Relaxed structures: Al0.25Ga0.75Sb/InAs on AlAs0.125Sb0.875(001)

Each layer is strained to the substrate's lattice, and an alloy is one quasirandom cell.

Bulk Al0.25Ga0.75Sb, strained in its (001) plane (4 Al, 12 Ga and 16 Sb atoms), relaxed in r2SCAN+rVV10:
32
Lattice="8.6295 0 0 0 8.6295 0 0 0 12.2949" pbc="T T T"
Ga 4.323 4.317 0.764
Ga 8.622 4.318 0.763
Ga 4.324 8.627 0.765
Al 8.623 8.628 0.764
Sb 2.166 0 2.297
Sb 2.158 4.315 2.288
Sb 6.472 4.317 2.31
Sb 6.464 8.627 2.318
Al 2.16 2.159 3.844
Ga 6.469 2.16 3.849
Al 2.16 6.47 3.843
Ga 6.469 6.47 3.849
Sb 4.324 2.159 5.392
Sb 8.62 2.158 5.389
Sb 4.326 6.47 5.389
Sb 8.619 6.472 5.385
Ga 4.323 4.318 6.92
Ga 8.621 4.318 6.92
Ga 4.323 8.626 6.921
Ga 8.621 8.627 6.92
Sb 2.16 4.324 8.44
Sb 2.157 8.621 8.444
Sb 6.472 -0.001 8.46
Sb 6.47 4.315 8.457
Al 2.159 2.161 9.985
Ga 6.47 2.16 9.987
Ga 2.16 6.469 9.983
Ga 6.47 6.469 9.985
Sb 4.325 2.158 11.531
Sb 8.618 2.166 11.522
Sb 4.317 6.471 11.522
Sb 8.627 6.464 11.513

Bulk InAs, strained in its (001) plane (InAs), relaxed in r2SCAN+rVV10:
{"group": "I-4m2", "cell": {"a": 4.315, "c": 6.071}, "sites": [["As", "2b", 0, 0, 0.5], ["In", "2d", 0, 0.5, 0.75]]}

A superlattice of the two layers (7 Al, 24 As, 17 Ga, 24 In and 24 Sb atoms), relaxed in r2SCAN:
96
Lattice="8.6295 0 0 0 8.6295 0 0 0 36.6553" pbc="T T T"
Ga 4.321 0 0.789
Al 8.626 0 0.752
Ga 4.32 4.315 0.783
Ga 8.625 4.315 0.786
Sb 2.154 0 2.3
Sb 6.476 0.001 2.317
Sb 2.159 4.315 2.304
Sb 6.471 4.314 2.321
Al 2.158 2.155 3.844
Al 2.158 6.475 3.843
Ga 6.469 6.474 3.846
Ga 6.469 2.155 3.851
Sb 4.321 2.158 5.39
Sb 8.622 2.157 5.389
Sb 4.324 6.472 5.386
Sb 8.619 6.473 5.385
Ga 4.322 4.317 6.917
Ga 8.622 4.317 6.919
Ga 4.322 8.627 6.92
Ga 8.621 8.627 6.921
Sb 2.16 4.321 8.438
Sb 2.157 8.622 8.443
Sb 6.471 0 8.458
Sb 6.469 4.314 8.453
Al 2.157 2.16 9.983
Ga 6.468 2.161 9.984
Ga 2.159 6.468 9.978
Ga 6.469 6.468 9.982
Sb 4.323 2.157 11.525
Sb 8.618 2.164 11.518
Sb 4.316 6.472 11.516
Sb 8.627 6.464 11.508
Ga 4.32 4.317 13.053
Ga 8.624 4.317 13.051
Ga 4.321 8.627 13.054
Al 8.623 8.627 13.054
Sb 2.164 0 14.583
Sb 2.157 4.315 14.576
Sb 6.471 4.318 14.594
Sb 6.463 8.626 14.603
Al 2.16 2.159 16.129
Ga 6.467 2.16 16.132
Al 2.16 6.47 16.13
Ga 6.467 6.469 16.137
Sb 4.321 2.161 17.658
Sb 8.622 2.158 17.651
Sb 4.32 6.468 17.66
Sb 8.623 6.472 17.653
In 4.32 0.001 19.412
In 8.624 0.001 19.41
In 4.32 4.314 19.418
In 8.625 4.314 19.41
As 2.157 0 20.925
As 6.473 0 20.935
As 2.156 4.315 20.928
As 6.474 4.315 20.937
In 2.157 6.473 22.45
In 2.157 2.157 22.45
In 6.473 2.157 22.456
In 6.473 6.473 22.456
As 0.002 2.157 23.97
As 4.314 2.157 23.968
As 0.002 6.473 23.969
As 4.314 6.473 23.968
In 0.002 0 25.488
In 4.315 0 25.487
In 0.002 4.315 25.488
In 4.315 4.315 25.487
As 2.159 0 27.004
As 6.473 0 27.004
As 2.159 4.315 27.004
As 6.473 4.315 27.004
In 2.159 2.158 28.522
In 6.473 2.158 28.522
In 2.159 6.472 28.521
In 6.473 6.472 28.522
As 0.002 2.157 30.039
As 4.315 2.157 30.039
As 0.002 6.472 30.039
As 4.315 6.473 30.039
In 0.002 0 31.557
In 4.315 0 31.557
In 0.002 4.315 31.556
In 4.315 4.315 31.555
As 2.158 0 33.078
As 6.473 0 33.073
As 2.159 4.315 33.075
As 6.472 4.315 33.07
In 2.159 2.16 34.595
In 6.471 2.16 34.588
In 2.159 6.47 34.595
In 6.471 6.47 34.588
As 4.319 2.157 36.125
As 8.626 2.162 36.124
As 4.319 6.473 36.126
As 8.626 6.468 36.125
